Relaxed structures from a DFT study of an adatom of Au on free-standing monolayer WS2 (2H) under 4% biaxial tension

They can include metastable forms and reference structures, such as a clean host or a free molecule. Learned potentials proposed many of the starting structures, and made any amorphous part.

A slab (AuS72W36, charge -1), relaxed in HSE06:
109
Lattice="19.7116 0 0 -9.8558 17.0708 0 0 0 19" pbc="T T F"
S 0.003 1.909 6.889
S 3.277 1.9 6.893
S 6.563 1.898 6.888
S 9.854 1.895 6.883
S 13.146 1.897 6.885
S 16.438 1.901 6.897
S -1.629 4.733 6.892
S 1.633 4.733 6.889
S 4.92 4.742 6.885
S 8.212 4.738 6.877
S 11.5 4.738 6.876
S 14.786 4.737 6.875
S -3.281 7.588 6.875
S 0.001 7.574 6.897
S 3.282 7.586 6.878
S 6.57 7.585 6.874
S 9.856 7.584 6.872
S 13.144 7.585 6.874
S -4.924 10.433 6.876
S -1.641 10.428 6.884
S 1.64 10.429 6.885
S 4.924 10.433 6.876
S 8.212 10.433 6.872
S 11.501 10.433 6.872
S -6.568 13.28 6.878
S -3.285 13.28 6.883
S -0.002 13.278 6.886
S 3.283 13.279 6.882
S 6.569 13.28 6.877
S 9.857 13.279 6.875
S -8.219 16.13 6.887
S -4.933 16.128 6.888
S -1.646 16.124 6.886
S 1.642 16.124 6.886
S 4.93 16.126 6.886
S 8.214 16.126 6.88
W 3.281 0.006 8.408
W 6.568 0.001 8.405
W 9.853 0 8.402
W 13.141 0.002 8.402
W 19.701 0.013 8.394
W -1.625 2.846 8.426
W 1.637 2.846 8.421
W 4.92 2.845 8.407
W 8.212 2.847 8.399
W 11.499 2.844 8.397
W 14.786 2.85 8.402
W -3.283 5.691 8.378
W 0.006 5.674 8.426
W 3.271 5.695 8.391
W 6.574 5.691 8.392
W 9.855 5.689 8.391
W 13.145 5.687 8.39
W -4.923 8.534 8.39
W -1.647 8.531 8.402
W 1.65 8.532 8.402
W 4.93 8.535 8.392
W 8.214 8.534 8.387
W 11.498 8.535 8.387
W -6.57 11.382 8.391
W -3.284 11.381 8.397
W -0.002 11.379 8.401
W 3.284 11.38 8.397
W 6.57 11.381 8.39
W 9.857 11.38 8.388
W -8.213 14.222 8.394
W -4.93 14.226 8.4
W -1.644 14.227 8.402
W 1.642 14.226 8.401
W 4.927 14.227 8.397
W 8.215 14.223 8.393
W 6.577 17.067 8.403
S 3.285 1.897 9.935
S 6.569 1.9 9.919
S 9.856 1.899 9.916
S 13.142 1.899 9.916
S 16.423 1.895 9.926
S 4.921 4.749 9.913
S 8.213 4.745 9.912
S 11.5 4.744 9.909
S 14.79 4.75 9.911
S -3.289 7.578 9.911
S 0 7.591 9.925
S 3.292 7.587 9.918
S 6.574 7.588 9.906
S 9.857 7.588 9.904
S 13.142 7.586 9.903
S -4.929 10.43 9.909
S -1.644 10.43 9.916
S 1.644 10.431 9.916
S 4.929 10.432 9.909
S 8.215 10.431 9.904
S 11.499 10.43 9.905
S -6.573 13.275 9.913
S -3.287 13.276 9.916
S -0.001 13.277 9.917
S 3.286 13.276 9.914
S 6.571 13.276 9.91
S 9.857 13.273 9.908
S -8.223 16.125 9.915
S -4.931 16.122 9.92
S -1.644 16.123 9.92
S 1.642 16.123 9.917
S 4.93 16.122 9.917
S 8.216 16.116 9.92
S -0.001 1.917 9.959
S -1.617 4.726 9.958
S 1.627 4.732 9.955
Au 0.001 3.781 12.128

A slab (AuS72W36, charge -2, net moment 1 μB), relaxed in r2SCAN+rVV10:
109
Lattice="19.7807 0 0 -9.8903 17.1306 0 0 0 19" pbc="T T F"
S -0.002 1.898 6.836
S 3.3 1.898 6.836
S 6.594 1.903 6.839
S 9.891 1.903 6.836
S 13.188 1.903 6.837
S 16.485 1.903 6.839
S -1.652 4.758 6.837
S 1.649 4.757 6.849
S 4.951 4.758 6.837
S 8.244 4.757 6.837
S 11.54 4.757 6.836
S 14.835 4.757 6.837
S -3.296 7.613 6.838
S -0.002 7.618 6.837
S 3.3 7.618 6.836
S 6.595 7.613 6.838
S 9.891 7.613 6.836
S 13.188 7.613 6.836
S -4.944 10.468 6.836
S -1.648 10.469 6.837
S 1.649 10.468 6.839
S 4.946 10.469 6.837
S 8.243 10.468 6.836
S 11.54 10.468 6.836
S -6.593 13.323 6.836
S -3.296 13.323 6.836
S 0.001 13.323 6.836
S 3.297 13.323 6.836
S 6.594 13.323 6.836
S 9.891 13.323 6.836
S -8.241 16.177 6.838
S -4.943 16.177 6.837
S -1.647 16.178 6.836
S 1.649 16.178 6.836
S 4.946 16.178 6.836
S 8.242 16.177 6.837
W 6.595 -0.002 8.354
W 9.891 -0.001 8.353
W 13.188 -0.001 8.353
W 16.484 -0.002 8.354
W 1.649 2.835 8.352
W -1.647 2.854 8.356
W 4.945 2.855 8.356
W 8.244 2.854 8.354
W 11.54 2.854 8.353
W 14.836 2.854 8.354
W -0.015 5.719 8.354
W 3.313 5.719 8.354
W 6.597 5.709 8.355
W 9.892 5.709 8.353
W 13.187 5.709 8.353
W 16.482 5.709 8.355
W -4.945 8.565 8.353
W -1.649 8.567 8.355
W 1.649 8.564 8.356
W 4.947 8.568 8.355
W 8.244 8.565 8.353
W 11.54 8.565 8.353
W -6.593 11.419 8.353
W -3.296 11.42 8.353
W 0 11.421 8.354
W 3.298 11.421 8.354
W 6.595 11.42 8.353
W 9.891 11.419 8.352
W -8.241 14.274 8.353
W -4.944 14.274 8.353
W -1.647 14.275 8.353
W 1.649 14.275 8.353
W 4.946 14.275 8.353
W 8.242 14.274 8.353
W -6.591 17.127 8.354
W 9.889 17.127 8.354
S 1.649 4.757 9.835
S -0.001 1.898 9.874
S 3.299 1.898 9.874
S 6.595 1.902 9.87
S 9.892 1.902 9.87
S 13.187 1.902 9.87
S 16.484 1.902 9.871
S -1.652 4.758 9.874
S 4.951 4.758 9.874
S 8.245 4.757 9.871
S 11.54 4.757 9.87
S 14.834 4.757 9.871
S -3.298 7.614 9.871
S -0.002 7.618 9.874
S 3.301 7.618 9.874
S 6.596 7.614 9.871
S 9.892 7.613 9.87
S 13.187 7.613 9.87
S -4.945 10.468 9.87
S -1.648 10.471 9.871
S 1.649 10.469 9.871
S 4.947 10.471 9.871
S 8.243 10.468 9.87
S 11.54 10.468 9.869
S -6.593 13.322 9.87
S -3.296 13.323 9.87
S 0.001 13.324 9.87
S 3.298 13.324 9.87
S 6.594 13.323 9.87
S 9.891 13.322 9.87
S -8.241 16.176 9.87
S -4.943 16.176 9.871
S -1.647 16.178 9.87
S 1.649 16.178 9.87
S 4.945 16.178 9.87
S 8.241 16.176 9.871
Au 1.648 4.733 12.164

A slab (AuS72W36, charge -2, net moment 3 μB), relaxed in r2SCAN+rVV10:
109
Lattice="19.7807 0 0 -9.8903 17.1306 0 0 0 19" pbc="T T F"
S -0.003 1.899 6.835
S 3.3 1.899 6.835
S 6.594 1.903 6.838
S 9.891 1.903 6.836
S 13.187 1.903 6.836
S 16.484 1.904 6.838
S -1.654 4.759 6.835
S 1.649 4.759 6.847
S 4.951 4.759 6.835
S 8.244 4.758 6.836
S 11.539 4.758 6.836
S 14.834 4.758 6.836
S -3.296 7.614 6.838
S -0.002 7.618 6.837
S 3.299 7.618 6.836
S 6.594 7.614 6.838
S 9.891 7.614 6.836
S 13.188 7.614 6.836
S -4.944 10.469 6.837
S -1.648 10.47 6.838
S 1.649 10.468 6.839
S 4.945 10.47 6.838
S 8.242 10.469 6.836
S 11.539 10.469 6.836
S -6.593 13.323 6.836
S -3.296 13.324 6.837
S 0.001 13.323 6.837
S 3.297 13.324 6.837
S 6.593 13.323 6.836
S 9.891 13.324 6.836
S -8.242 16.178 6.837
S -4.943 16.178 6.836
S -1.647 16.178 6.836
S 1.649 16.178 6.836
S 4.945 16.178 6.836
S 8.241 16.177 6.836
W 6.595 -0.001 8.353
W 9.891 0 8.353
W 13.187 0 8.353
W 16.484 -0.001 8.353
W 1.649 2.837 8.351
W -1.648 2.856 8.354
W 4.945 2.856 8.354
W 8.243 2.855 8.353
W 11.539 2.855 8.353
W 14.835 2.855 8.353
W -0.015 5.718 8.353
W 3.313 5.719 8.352
W 6.597 5.709 8.354
W 9.891 5.711 8.353
W 13.186 5.711 8.353
W 16.481 5.709 8.354
W -4.945 8.566 8.354
W -1.648 8.568 8.355
W 1.649 8.564 8.356
W 4.946 8.568 8.355
W 8.243 8.566 8.353
W 11.539 8.566 8.353
W -6.593 11.42 8.353
W -3.297 11.421 8.354
W 0 11.421 8.355
W 3.297 11.421 8.355
W 6.594 11.421 8.353
W 9.891 11.42 8.352
W -8.241 14.274 8.353
W -4.944 14.275 8.353
W -1.648 14.275 8.353
W 1.649 14.276 8.354
W 4.945 14.275 8.353
W 8.242 14.275 8.353
W -6.591 17.128 8.354
W 9.888 17.128 8.353
S 1.649 4.758 9.834
S -0.002 1.899 9.872
S 3.299 1.899 9.872
S 6.595 1.903 9.87
S 9.891 1.903 9.87
S 13.187 1.903 9.87
S 16.484 1.903 9.87
S -1.653 4.759 9.873
S 4.95 4.759 9.873
S 8.245 4.758 9.87
S 11.539 4.758 9.87
S 14.833 4.758 9.871
S -3.298 7.614 9.871
S -0.002 7.617 9.874
S 3.3 7.616 9.874
S 6.595 7.614 9.87
S 9.891 7.614 9.869
S 13.187 7.614 9.87
S -4.945 10.469 9.87
S -1.649 10.471 9.872
S 1.649 10.469 9.872
S 4.946 10.471 9.871
S 8.243 10.469 9.87
S 11.539 10.469 9.869
S -6.593 13.323 9.87
S -3.296 13.324 9.87
S 0.001 13.325 9.871
S 3.297 13.325 9.871
S 6.594 13.324 9.87
S 9.891 13.323 9.869
S -8.242 16.177 9.87
S -4.943 16.177 9.87
S -1.647 16.179 9.87
S 1.649 16.179 9.87
S 4.945 16.179 9.87
S 8.24 16.177 9.87
Au 1.655 4.746 12.165

A slab (AuS72W36, charge +1), relaxed in HSE06:
109
Lattice="19.7116 0 0 -9.8558 17.0708 0 0 0 19" pbc="T T F"
S 0 1.897 6.925
S 3.298 1.899 6.893
S 6.575 1.898 6.891
S 9.856 1.898 6.888
S 13.137 1.898 6.891
S 16.414 1.899 6.893
S 4.931 4.744 6.895
S 8.215 4.744 6.889
S 11.498 4.744 6.889
S 14.781 4.744 6.895
S -1.65 4.752 6.893
S 1.651 4.752 6.893
S -3.288 7.591 6.891
S 0 7.588 6.893
S 3.288 7.591 6.891
S 6.573 7.588 6.889
S 9.856 7.587 6.889
S 13.139 7.588 6.889
S -4.929 10.432 6.889
S -1.643 10.433 6.887
S 1.643 10.433 6.887
S 4.929 10.432 6.888
S 8.214 10.431 6.889
S 11.498 10.431 6.889
S -6.569 13.273 6.891
S -3.285 13.277 6.888
S 0 13.278 6.887
S 3.285 13.277 6.888
S 6.569 13.273 6.891
S 9.856 13.274 6.895
S -8.209 16.111 6.893
S -4.927 16.122 6.893
S -1.642 16.123 6.887
S 1.642 16.123 6.888
S 4.928 16.123 6.894
S 8.209 16.111 6.893
W 3.288 -0.001 8.413
W 6.575 0 8.408
W 9.856 0 8.406
W 13.138 0 8.408
W 16.424 -0.001 8.413
W 4.938 2.844 8.413
W 8.216 2.847 8.407
W 11.496 2.847 8.408
W 14.774 2.844 8.414
W 1.677 2.865 8.416
W 18.035 2.865 8.416
W -3.289 5.7 8.413
W 0 5.693 8.413
W 3.289 5.7 8.413
W 6.574 5.693 8.409
W 9.856 5.691 8.407
W 13.138 5.693 8.409
W -4.93 8.537 8.408
W -1.644 8.539 8.408
W 1.645 8.539 8.408
W 4.931 8.537 8.407
W 8.214 8.535 8.407
W 11.498 8.535 8.407
W -6.57 11.378 8.408
W -3.285 11.381 8.406
W 0 11.381 8.405
W 3.285 11.381 8.406
W 6.571 11.378 8.408
W 9.856 11.377 8.41
W -8.207 14.218 8.413
W -4.926 14.223 8.408
W -1.642 14.226 8.405
W 1.643 14.226 8.405
W 4.926 14.223 8.408
W 8.208 14.218 8.414
W 9.856 17.032 8.416
S 0 1.897 9.855
S 3.304 1.897 9.93
S 6.581 1.895 9.927
S 9.856 1.897 9.925
S 13.131 1.895 9.928
S 16.409 1.897 9.931
S 4.936 4.747 9.928
S 8.216 4.743 9.926
S 11.496 4.743 9.927
S 14.777 4.747 9.928
S -1.651 4.758 9.931
S 1.652 4.758 9.93
S -3.289 7.597 9.927
S 0 7.594 9.926
S 3.289 7.597 9.927
S 6.573 7.589 9.926
S 9.856 7.587 9.925
S 13.139 7.589 9.927
S -4.927 10.433 9.925
S -1.642 10.436 9.924
S 1.643 10.436 9.924
S 4.928 10.433 9.925
S 8.213 10.429 9.927
S 11.499 10.429 9.927
S -6.563 13.27 9.928
S -3.282 13.276 9.925
S 0 13.278 9.923
S 3.283 13.276 9.925
S 6.564 13.27 9.928
S 9.856 13.269 9.929
S -8.204 16.107 9.931
S -4.922 16.119 9.926
S -1.64 16.121 9.924
S 1.64 16.121 9.925
S 4.922 16.119 9.926
S 8.204 16.107 9.931
Au 0 1.898 12.113

A slab (AuS72W36, net moment 1 μB), relaxed in HSE06:
109
Lattice="19.7116 0 0 -9.8558 17.0708 0 0 0 19" pbc="T T F"
S 0 1.914 6.799
S 3.287 1.915 6.793
S 6.571 1.914 6.792
S 9.856 1.914 6.791
S 13.14 1.914 6.792
S 16.425 1.916 6.793
S -1.645 4.76 6.793
S 1.645 4.76 6.793
S 4.929 4.76 6.792
S 8.213 4.759 6.791
S 11.498 4.759 6.791
S 14.783 4.76 6.792
S -3.286 7.605 6.791
S 0 7.603 6.793
S 3.286 7.605 6.792
S 6.571 7.604 6.791
S 9.856 7.604 6.791
S 13.141 7.604 6.791
S -4.928 10.449 6.791
S -1.643 10.449 6.792
S 1.643 10.449 6.792
S 4.928 10.449 6.791
S 8.213 10.449 6.791
S 11.498 10.449 6.791
S -6.57 13.294 6.792
S -3.285 13.295 6.792
S 0 13.295 6.792
S 3.285 13.295 6.792
S 6.57 13.294 6.792
S 9.856 13.293 6.792
S -8.214 16.137 6.793
S -4.929 16.14 6.793
S -1.643 16.14 6.792
S 1.643 16.14 6.792
S 4.929 16.14 6.793
S 8.214 16.137 6.793
W 0 0.01 8.311
W 3.284 0.018 8.311
W 6.571 0.017 8.309
W 9.856 0.017 8.309
W 13.141 0.017 8.309
W 16.427 0.018 8.311
W -1.649 2.866 8.311
W 1.649 2.866 8.311
W 4.93 2.863 8.309
W 8.214 2.862 8.309
W 11.498 2.862 8.309
W 14.781 2.863 8.31
W -3.287 5.71 8.309
W 0 5.707 8.311
W 3.287 5.71 8.309
W 6.571 5.708 8.309
W 9.856 5.708 8.309
W 13.14 5.708 8.309
W -4.928 8.553 8.309
W -1.643 8.553 8.309
W 1.643 8.553 8.309
W 4.928 8.553 8.309
W 8.213 8.553 8.309
W 11.498 8.553 8.309
W -6.57 11.397 8.309
W -3.285 11.398 8.309
W 0 11.398 8.309
W 3.285 11.398 8.309
W 6.57 11.397 8.309
W 9.856 11.397 8.309
W -8.212 14.24 8.309
W -4.928 14.242 8.309
W -1.643 14.243 8.309
W 1.643 14.243 8.309
W 4.928 14.242 8.309
W 8.212 14.24 8.31
S 0.001 1.914 9.816
S 3.29 1.914 9.829
S 6.572 1.914 9.827
S 9.856 1.914 9.826
S 13.139 1.914 9.827
S 16.422 1.914 9.83
S -1.645 4.763 9.829
S 1.645 4.763 9.829
S 4.93 4.76 9.827
S 8.214 4.759 9.826
S 11.498 4.759 9.826
S 14.782 4.76 9.827
S -3.286 7.606 9.827
S 0 7.605 9.827
S 3.286 7.606 9.827
S 6.571 7.605 9.826
S 9.856 7.604 9.826
S 13.141 7.605 9.826
S -4.928 10.449 9.826
S -1.643 10.45 9.826
S 1.643 10.45 9.826
S 4.928 10.449 9.826
S 8.213 10.449 9.826
S 11.499 10.449 9.826
S -6.569 13.293 9.827
S -3.285 13.294 9.826
S 0 13.295 9.826
S 3.285 13.294 9.826
S 6.569 13.293 9.827
S 9.856 13.292 9.827
S -8.211 16.135 9.829
S -4.928 16.139 9.827
S -1.642 16.139 9.826
S 1.642 16.139 9.826
S 4.928 16.139 9.827
S 8.211 16.135 9.829
Au 0.024 1.916 12.209

A slab (AuS72W36, net moment 1 μB), relaxed in HSE06:
109
Lattice="19.7116 0 0 -9.8558 17.0708 0 0 0 19" pbc="T T F"
S 0 1.897 6.798
S 3.287 1.898 6.791
S 6.572 1.897 6.791
S 9.856 1.896 6.791
S 13.14 1.896 6.791
S 16.425 1.898 6.792
S -1.645 4.743 6.792
S 1.645 4.743 6.792
S 4.929 4.743 6.791
S 8.214 4.742 6.791
S 11.498 4.742 6.791
S 14.782 4.743 6.792
S -3.286 7.588 6.791
S 0 7.586 6.792
S 3.286 7.588 6.791
S 6.571 7.587 6.791
S 9.856 7.587 6.791
S 13.141 7.587 6.791
S -4.927 10.432 6.791
S -1.642 10.432 6.792
S 1.643 10.432 6.792
S 4.928 10.432 6.791
S 8.213 10.432 6.791
S 11.499 10.432 6.791
S -6.57 13.276 6.791
S -3.285 13.277 6.792
S 0 13.277 6.792
S 3.285 13.277 6.792
S 6.57 13.276 6.791
S 9.856 13.276 6.791
S -8.213 16.12 6.791
S -4.928 16.123 6.792
S -1.643 16.122 6.792
S 1.642 16.122 6.792
S 4.928 16.123 6.792
S 8.213 16.12 6.791
W 3.285 0 8.309
W 6.571 0 8.309
W 9.856 0 8.309
W 13.141 0 8.309
W 16.427 0 8.309
W 1.649 2.848 8.31
W 4.931 2.845 8.308
W 8.214 2.845 8.309
W 11.498 2.845 8.309
W 14.781 2.845 8.309
W 18.063 2.848 8.31
W -3.287 5.693 8.309
W 0 5.689 8.309
W 3.287 5.692 8.309
W 6.572 5.691 8.309
W 9.856 5.69 8.309
W 13.14 5.691 8.309
W -4.928 8.536 8.309
W -1.643 8.536 8.309
W 1.643 8.536 8.309
W 4.928 8.536 8.309
W 8.213 8.535 8.309
W 11.498 8.535 8.309
W -6.57 11.38 8.309
W -3.285 11.381 8.309
W 0 11.38 8.309
W 3.285 11.381 8.309
W 6.571 11.38 8.309
W 9.856 11.379 8.308
W -8.212 14.223 8.308
W -4.928 14.225 8.309
W -1.643 14.226 8.309
W 1.643 14.226 8.309
W 4.928 14.225 8.309
W 8.212 14.223 8.308
W 9.856 17.064 8.309
S 0.001 1.896 9.815
S 3.29 1.897 9.828
S 6.572 1.897 9.826
S 9.856 1.897 9.826
S 13.139 1.897 9.827
S 16.422 1.897 9.828
S -1.645 4.746 9.828
S 1.645 4.745 9.828
S 4.93 4.743 9.826
S 8.214 4.742 9.826
S 11.498 4.742 9.826
S 14.782 4.743 9.826
S -3.286 7.589 9.826
S 0 7.587 9.826
S 3.286 7.588 9.826
S 6.571 7.587 9.826
S 9.856 7.587 9.826
S 13.141 7.587 9.826
S -4.928 10.432 9.826
S -1.643 10.432 9.827
S 1.643 10.432 9.827
S 4.928 10.432 9.826
S 8.213 10.432 9.826
S 11.499 10.432 9.826
S -6.57 13.276 9.826
S -3.285 13.277 9.827
S 0 13.277 9.827
S 3.285 13.277 9.827
S 6.57 13.276 9.826
S 9.856 13.275 9.826
S -8.211 16.118 9.828
S -4.928 16.122 9.826
S -1.643 16.122 9.827
S 1.643 16.122 9.827
S 4.928 16.122 9.826
S 8.211 16.118 9.828
Au 0.028 1.866 12.209

A slab (AuS72W36, charge -1, net moment 2 μB), relaxed in HSE06:
109
Lattice="19.7116 0 0 -9.8558 17.0708 0 0 0 19" pbc="T T F"
S 0 1.898 6.806
S 3.287 1.898 6.794
S 6.572 1.897 6.792
S 9.856 1.897 6.792
S 13.14 1.896 6.792
S 16.425 1.899 6.794
S -1.645 4.743 6.794
S 1.645 4.743 6.794
S 4.928 4.743 6.793
S 8.213 4.742 6.791
S 11.499 4.742 6.791
S 14.783 4.743 6.793
S -3.285 7.588 6.792
S 0 7.586 6.794
S 3.285 7.588 6.792
S 6.571 7.587 6.791
S 9.856 7.588 6.791
S 13.141 7.587 6.791
S -4.928 10.433 6.792
S -1.643 10.432 6.792
S 1.643 10.432 6.792
S 4.927 10.433 6.792
S 8.213 10.432 6.791
S 11.499 10.432 6.791
S -6.57 13.276 6.792
S -3.284 13.278 6.792
S 0 13.278 6.792
S 3.285 13.277 6.792
S 6.571 13.277 6.792
S 9.856 13.277 6.793
S -8.213 16.12 6.795
S -4.929 16.124 6.794
S -1.643 16.122 6.792
S 1.644 16.122 6.792
S 4.929 16.124 6.794
S 8.213 16.12 6.795
W 3.285 0.001 8.309
W 6.571 0 8.307
W 9.856 0 8.306
W 13.141 0 8.307
W 16.427 0.001 8.309
W 4.931 2.845 8.308
W 8.214 2.846 8.306
W 11.498 2.846 8.306
W 14.781 2.845 8.307
W 1.652 2.851 8.311
W 18.06 2.851 8.311
W -3.287 5.693 8.307
W 0 5.689 8.309
W 3.287 5.693 8.308
W 6.572 5.691 8.306
W 9.856 5.691 8.306
W 13.14 5.691 8.306
W -4.928 8.536 8.306
W -1.643 8.536 8.307
W 1.643 8.536 8.307
W 4.928 8.536 8.306
W 8.213 8.536 8.306
W 11.498 8.536 8.306
W -6.57 11.38 8.306
W -3.285 11.381 8.306
W 0 11.381 8.306
W 3.285 11.381 8.306
W 6.57 11.38 8.306
W 9.856 11.38 8.306
W -8.212 14.223 8.308
W -4.927 14.225 8.307
W -1.642 14.226 8.306
W 1.643 14.226 8.306
W 4.928 14.225 8.307
W 8.212 14.223 8.308
W 9.856 17.061 8.311
S 0 1.899 9.809
S 3.292 1.897 9.825
S 6.574 1.897 9.821
S 9.856 1.897 9.82
S 13.138 1.896 9.821
S 16.421 1.898 9.825
S -1.646 4.747 9.825
S 1.647 4.747 9.825
S 4.93 4.744 9.821
S 8.214 4.742 9.82
S 11.498 4.742 9.82
S 14.781 4.744 9.821
S -3.286 7.59 9.822
S 0 7.589 9.821
S 3.286 7.589 9.822
S 6.572 7.588 9.82
S 9.856 7.588 9.82
S 13.14 7.587 9.82
S -4.928 10.433 9.821
S -1.643 10.432 9.821
S 1.643 10.433 9.821
S 4.927 10.433 9.821
S 8.213 10.431 9.82
S 11.499 10.432 9.82
S -6.569 13.275 9.821
S -3.284 13.277 9.821
S 0 13.278 9.821
S 3.285 13.277 9.821
S 6.57 13.275 9.821
S 9.856 13.275 9.821
S -8.209 16.117 9.825
S -4.927 16.123 9.821
S -1.642 16.122 9.821
S 1.643 16.122 9.821
S 4.927 16.123 9.821
S 8.21 16.117 9.825
Au 0.015 1.913 12.209

A slab (AuS72W36, charge +1), relaxed in rev-vdW-DF2:
109
Lattice="19.801 0 0 -9.9005 17.1482 0 0 0 19" pbc="T T F"
S 0 1.906 6.896
S 3.313 1.906 6.879
S 6.606 1.906 6.883
S 9.901 1.906 6.882
S 13.196 1.906 6.885
S 16.487 1.906 6.881
S -1.657 4.775 6.881
S 1.657 4.775 6.881
S 4.954 4.766 6.886
S 8.252 4.765 6.883
S 11.55 4.765 6.883
S 14.847 4.765 6.888
S -3.303 7.625 6.885
S 0 7.623 6.886
S 3.303 7.625 6.884
S 6.603 7.621 6.882
S 9.901 7.621 6.882
S 13.199 7.621 6.883
S -4.951 10.478 6.882
S -1.65 10.48 6.881
S 1.65 10.48 6.881
S 4.951 10.479 6.881
S 8.251 10.477 6.881
S 11.55 10.477 6.881
S -6.598 13.333 6.882
S -3.299 13.336 6.88
S 0 13.337 6.88
S 3.299 13.336 6.881
S 6.598 13.333 6.882
S 9.9 13.333 6.884
S -8.244 16.184 6.878
S -4.949 16.195 6.884
S -1.649 16.195 6.88
S 1.649 16.196 6.881
S 4.949 16.195 6.885
S 8.244 16.184 6.879
W 3.302 -0.001 8.417
W 6.604 0 8.416
W 9.9 0 8.415
W 13.197 0 8.417
W 16.499 -0.001 8.418
W 1.681 2.876 8.415
W 4.958 2.857 8.419
W 8.253 2.86 8.417
W 11.548 2.86 8.417
W 14.843 2.857 8.421
W 18.12 2.876 8.415
W -3.303 5.723 8.421
W 0 5.718 8.419
W 3.303 5.724 8.42
W 6.603 5.718 8.418
W 9.901 5.717 8.417
W 13.198 5.718 8.419
W -1.652 8.577 8.418
W 1.652 8.577 8.417
W 4.954 8.575 8.416
W 8.251 8.574 8.416
W 11.55 8.574 8.417
W 14.848 8.575 8.417
W -3.3 11.432 8.415
W 0 11.432 8.415
W 3.301 11.432 8.415
W 6.601 11.428 8.415
W 9.901 11.428 8.416
W 13.2 11.429 8.415
W -8.245 14.284 8.417
W -4.949 14.287 8.415
W -1.65 14.29 8.414
W 1.65 14.29 8.414
W 4.949 14.287 8.416
W 8.245 14.284 8.418
W 9.9 17.112 8.413
S 0 1.905 9.855
S 3.313 1.905 9.948
S 6.609 1.903 9.95
S 16.488 1.905 9.95
S 1.657 4.773 9.95
S -4.95 10.48 9.95
S -1.65 10.482 9.95
S 1.65 10.482 9.95
S 4.95 10.48 9.95
S -6.595 13.331 9.949
S -3.298 13.336 9.949
S 0 13.338 9.948
S 3.298 13.336 9.949
S 6.595 13.331 9.949
S 9.901 13.331 9.949
S -8.245 16.184 9.947
S -4.946 16.193 9.948
S -1.648 16.194 9.949
S 1.648 16.194 9.95
S 4.946 16.192 9.949
S 8.245 16.184 9.948
S 9.9 1.905 9.95
S 13.192 1.903 9.951
S -1.657 4.774 9.95
S 4.956 4.766 9.951
S 8.253 4.764 9.952
S 11.548 4.764 9.952
S 14.845 4.766 9.952
S -3.303 7.63 9.952
S 0 7.627 9.951
S 3.304 7.629 9.951
S 6.603 7.623 9.951
S 9.9 7.622 9.951
S 13.198 7.623 9.952
S 8.25 10.477 9.95
S 11.551 10.477 9.95
Au 0.001 1.904 12.122

A slab (AuS72W36, net moment 1 μB), relaxed in rev-vdW-DF2:
109
Lattice="19.801 0 0 -9.9005 17.1482 0 0 0 19" pbc="T T F"
S 0 1.906 6.804
S 3.304 1.906 6.803
S 6.602 1.905 6.806
S 9.901 1.905 6.806
S 13.199 1.905 6.806
S 16.498 1.907 6.804
S -1.653 4.767 6.804
S 1.653 4.767 6.803
S 4.952 4.764 6.806
S 8.251 4.764 6.806
S 11.55 4.764 6.806
S 14.849 4.765 6.806
S -3.301 7.624 6.806
S 0 7.621 6.807
S 3.301 7.623 6.806
S 6.6 7.622 6.806
S 9.9 7.622 6.806
S 13.2 7.622 6.806
S -4.95 10.48 6.806
S -1.65 10.48 6.806
S 1.65 10.48 6.806
S 4.95 10.48 6.806
S 8.25 10.479 6.806
S 11.551 10.479 6.806
S -6.599 13.336 6.806
S -3.3 13.338 6.806
S 0 13.338 6.806
S 3.3 13.338 6.806
S 6.599 13.336 6.806
S 9.901 13.336 6.806
S -8.25 16.192 6.804
S -4.95 16.196 6.807
S -1.65 16.196 6.806
S 1.651 16.196 6.806
S 4.951 16.196 6.807
S 8.25 16.192 6.804
W 3.299 0.001 8.339
W 6.601 0 8.34
W 9.901 0 8.34
W 13.201 0.001 8.34
W 16.502 0.001 8.339
W 1.657 2.862 8.335
W 4.953 2.859 8.338
W 8.251 2.858 8.339
W 11.55 2.858 8.339
W 14.848 2.859 8.339
W 18.145 2.862 8.335
W -3.302 5.719 8.338
W 0 5.715 8.339
W 3.302 5.719 8.338
W 6.601 5.717 8.339
W 9.901 5.716 8.339
W 13.2 5.717 8.339
W -4.951 8.575 8.339
W -1.65 8.575 8.34
W 1.65 8.575 8.34
W 4.95 8.575 8.339
W 8.25 8.574 8.339
W 11.55 8.574 8.339
W -6.6 11.432 8.339
W -3.3 11.432 8.34
W 0 11.432 8.34
W 3.3 11.432 8.34
W 6.6 11.432 8.339
W 9.9 11.431 8.339
W -8.249 14.287 8.339
W -4.95 14.29 8.34
W -1.65 14.29 8.34
W 1.65 14.291 8.34
W 4.95 14.29 8.34
W 8.249 14.288 8.339
W 9.901 17.141 8.336
S 0.001 1.908 9.845
S 3.303 1.907 9.873
S 6.602 1.905 9.873
S 9.901 1.905 9.873
S 13.2 1.906 9.873
S 16.499 1.907 9.874
S -1.652 4.766 9.873
S 1.653 4.765 9.873
S 4.951 4.764 9.872
S 8.251 4.764 9.873
S 11.55 4.764 9.873
S 14.85 4.765 9.872
S -3.301 7.623 9.873
S 0 7.621 9.873
S 3.3 7.623 9.873
S 6.6 7.622 9.873
S 9.9 7.622 9.872
S 13.2 7.622 9.873
S -4.95 10.48 9.873
S -1.65 10.48 9.873
S 1.65 10.48 9.873
S 4.95 10.48 9.873
S 8.25 10.479 9.873
S 11.55 10.479 9.873
S -6.599 13.336 9.873
S -3.3 13.338 9.873
S 0 13.338 9.873
S 3.3 13.338 9.873
S 6.6 13.337 9.873
S 9.901 13.336 9.872
S -8.249 16.193 9.874
S -4.951 16.196 9.873
S -1.65 16.196 9.873
S 1.651 16.196 9.873
S 4.952 16.196 9.873
S 8.25 16.193 9.874
Au 0.023 1.97 12.197
